Computed properties of MgAg4As2 (R-3m)

The starting structure is a guess, made by putting other elements into a known structure and scaling its cell.

Structure relaxed by r2SCAN in the program VASP. Relaxed separately: PBEsol (VASP) and the machine-learned potential PET-OMat-S.

Computing times, on virtual CPUs of a shared Intel Xeon server
Method | k-points | One run
r2SCAN (VASP) | 9×9×9 | 5.2 min on 1 CPU
PBEsol (VASP) | 9×9×9 | 2.6 min on 1 CPU
LAK (VASP) | 9×9×9 | 9.8 min on 1 CPU
MS-PBEl (VASP) | 9×9×9 | 4.4 min on 1 CPU
HSE06 (VASP) | 8×8×8 | 39 min on 16 CPUs
PET-OMat-S | n/a | under 1 s on 1 CPU
One run is the wall time to compute the 7-atom cell from scratch, at fixed geometry with those k-points, plus any analysis of its bands, orbitals and charges, which differs between methods. HSE06 (VASP) takes its exact exchange from every second k-point along each axis.

A machine-learned potential finds that this structure, once disturbed, distorts and gains at least 10 meV per atom. The density of states is a broadened average over interpolated bands, and can be 20% or more from the value at the Fermi level itself.

{"space_group": "R-3m (No. 166, hexagonal axes)", "abc_angstrom": [4.58, 4.58, 21.321], "angles": [90, 90, 120], "sites": [["Mg", "3a", 0, 0, 0], ["As", "6c", 0, 0, 0.2704], ["Ag", "6c", 0, 0, 0.1433], ["Ag", "6c", 0, 0, 0.425]]}

Formation energy (eV/atom): r2SCAN gives −0.067, PBEsol gives −0.066, PET-OMat-S gives −0.047
Volume per atom (Å³): r2SCAN gives 18.44, PBEsol gives 17.70, PET-OMat-S gives 18.79
Density of states at E_F (states/eV per atom): r2SCAN gives 0.10, PBEsol gives 0.15

It has no band gap in r2SCAN. It has none in HSE06 either.

At 0 K, PET-OMat-S finds almost no stiffness against one strain.